Relaxed point defects in Li3InV2O8 (C2/m)

Each is one defect in a periodic cell, named by the atoms that it adds and removes. Nearby atoms may have rearranged, and its site needn't be the most stable one. Unless it was free, the lattice is the bulk crystal's, which may come from another functional.

One O vacancy (In8Li24O63V16), relaxed in r2SCAN:
111
Lattice="0 11.502 0 8.6763 -5.751 6.2932 8.7663 17.2529 -6.2651" pbc="T T T"
Li 8.776 17.28 -6.151
Li 10.124 20.206 -4.877
O 8.566 18.851 -4.742
V 7.473 20.193 -4.717
O 8.552 21.577 -4.731
Li 10.161 26.023 -4.73
V 7.532 14.485 -4.6
O 8.633 24.627 -4.63
O 8.567 15.875 -4.537
O 6.51 20.151 -3.289
O 6.525 14.402 -3.209
O 10.983 17.214 -3.236
O 10.885 22.983 -3.249
In 8.74 23.051 -3.16
O 10.959 20.116 -3.117
O 6.583 11.535 -3.02
O 10.971 14.383 -2.968
O 6.596 17.3 -2.98
In 8.803 17.541 -2.915
V 9.915 20.062 -1.778
O 8.786 9.868 -1.72
O 4.531 7.13 -1.564
O 4.591 10.136 -1.607
V 5.614 11.544 -1.608
O 13.248 12.846 -1.59
O 4.511 12.89 -1.571
O 8.904 12.993 -1.563
V 9.994 14.372 -1.558
O 4.542 15.897 -1.596
O 13.275 15.889 -1.557
V 5.634 17.267 -1.579
V 14.36 17.255 -1.58
O 13.279 18.629 -1.57
O 13.253 21.606 -1.566
V 14.338 22.985 -1.581
Li 2.981 5.74 -1.487
Li 7.009 9.118 -1.463
Li 2.957 11.493 -1.453
Li 11.69 11.487 -1.483
Li 7.343 14.435 -1.457
O 8.924 15.744 -1.519
Li 11.71 17.268 -1.429
O 10.73 8.368 -0.375
O 2.243 2.875 -0.294
O 6.601 11.469 -0.279
O 6.615 5.734 -0.241
O 2.212 8.62 -0.217
O 15.288 11.52 -0.235
O 10.947 14.339 -0.207
O 15.312 17.295 -0.231
Li 4.335 8.568 0.034
Li 8.729 11.577 0.029
Li 4.354 14.379 0.002
Li 13.083 14.374 0.011
Li 13.229 20.108 0.015
Li 8.711 16.978 0.137
O 10.853 11.422 0.241
O 15.189 14.415 0.232
O 2.155 5.732 0.251
O 6.492 8.59 0.269
O 2.145 11.49 0.274
O 6.521 14.365 0.284
O 10.847 17.185 0.301
O 15.27 20.21 0.323
Li 10.098 8.577 1.433
Li 5.759 5.755 1.486
Li 5.78 11.458 1.475
Li 14.509 11.513 1.517
Li 10.13 14.352 1.526
Li 14.468 17.29 1.492
V 3.136 -0.012 1.603
O 4.233 1.355 1.585
V 7.467 2.839 1.634
O 8.566 4.2 1.649
O 4.199 4.387 1.597
V 3.099 5.746 1.605
V 11.812 5.732 1.639
O 4.182 7.114 1.6
O 12.889 7.115 1.602
O 8.533 7.211 1.61
V 7.46 8.588 1.609
O 8.542 9.958 1.593
O 4.218 10.111 1.58
O 12.907 10.106 1.585
V 11.816 11.466 1.589
O 12.889 12.844 1.587
O 8.553 12.971 1.603
O 12.906 15.879 1.625
O 6.507 2.846 3.049
O 6.495 8.6 3.027
O 10.858 11.48 3.01
In 4.353 2.861 3.127
O 10.851 5.73 3.06
In 13.051 14.346 3.147
In 4.345 -2.872 3.15
In 8.698 5.727 3.192
O 10.901 8.614 3.237
In 13.057 8.632 3.156
In 8.709 11.469 3.15
O 6.561 -0.019 3.268
O 10.916 2.859 3.305
O 6.549 5.721 3.274
O 8.857 -1.526 4.691
O 8.87 1.476 4.709
V 9.945 2.854 4.722
O 8.853 4.212 4.729
O 8.861 7.25 4.701
V 9.949 8.614 4.663
Li 7.294 -2.908 4.798
Li 7.297 2.85 4.849
Li 8.681 0.022 6.279
